Relaxed structures: Pm-3m Ti3InN(100) on Fm-3m TiN(100)

1 cell of Ti3InN(100) on 2 of TiN(100), with [001] along [001]; the film is strained by +1.3% and +1.3% in the plane and −1.4% along its normal. The learned potential PET-MAD placed the film on the substrate, for up to three pairs of terminations. DFT then relaxed up to 6 Å on each side of the interface, with the rest of the substrate held and the rest of the film rigid, and the same atoms of each slab alone.

The interface (3 In, 15 N and 21 Ti atoms), relaxed in r2SCAN+rVV10:
39
Lattice="2.9929 2.9929 0 -2.9929 2.9929 0 0 0 38.4" pbc="T T F"
N -2.991 2.993 7.676
N 0.001 2.993 7.676
Ti -1.496 4.487 7.858
Ti 1.497 4.487 7.858
N -1.497 4.488 9.839
N 1.496 4.488 9.839
Ti -0.002 2.991 9.859
Ti 2.991 2.991 9.859
Ti 1.494 1.496 11.939
Ti 1.494 4.489 11.939
N 0 2.992 11.969
N 0 5.984 11.969
N 1.495 1.495 14.06
Ti -0.002 2.991 14.092
Ti 2.991 2.992 14.065
N 1.494 4.488 14.06
Ti 1.494 1.495 16.182
N -0.002 2.992 16.19
N 2.991 2.991 16.204
Ti 1.495 4.488 16.182
Ti -0.002 2.991 18.221
N 1.495 1.495 18.306
N 1.495 4.487 18.306
Ti 2.991 2.991 18.394
Ti -1.498 4.487 20.357
Ti 1.495 4.487 20.357
N -0.002 5.984 20.442
In -0.002 2.989 22.464
Ti -0.001 5.983 22.505
Ti -1.499 4.484 24.559
Ti 1.495 4.484 24.558
N -0.002 5.98 24.55
In -0.003 2.988 26.613
Ti -0.003 5.98 26.601
N 2.985 2.988 28.615
Ti -1.501 4.482 28.716
Ti 1.493 4.487 28.718
Ti -0.002 5.98 30.632
In -0.003 2.988 30.786

The strained slab of Pm-3m Ti3InN(100) alone (3 In, 3 N and 9 Ti atoms), relaxed in r2SCAN+rVV10:
15
Lattice="2.9929 2.9929 0 -2.9929 2.9929 0 0 0 24" pbc="T T F"
N 0.001 5.967 6.788
Ti -1.496 4.471 7.047
Ti 1.497 4.471 7.046
In 0 2.974 8.969
Ti 0 5.967 8.972
Ti -1.496 4.471 11.011
Ti 1.496 4.471 11.012
N -0.001 5.968 11.003
In -0.002 2.976 13.063
Ti -0.002 5.968 13.051
N -0.007 5.969 15.065
Ti -1.501 4.47 15.166
Ti 1.494 4.475 15.168
Ti -0.001 5.968 17.082
In -0.002 2.976 17.236
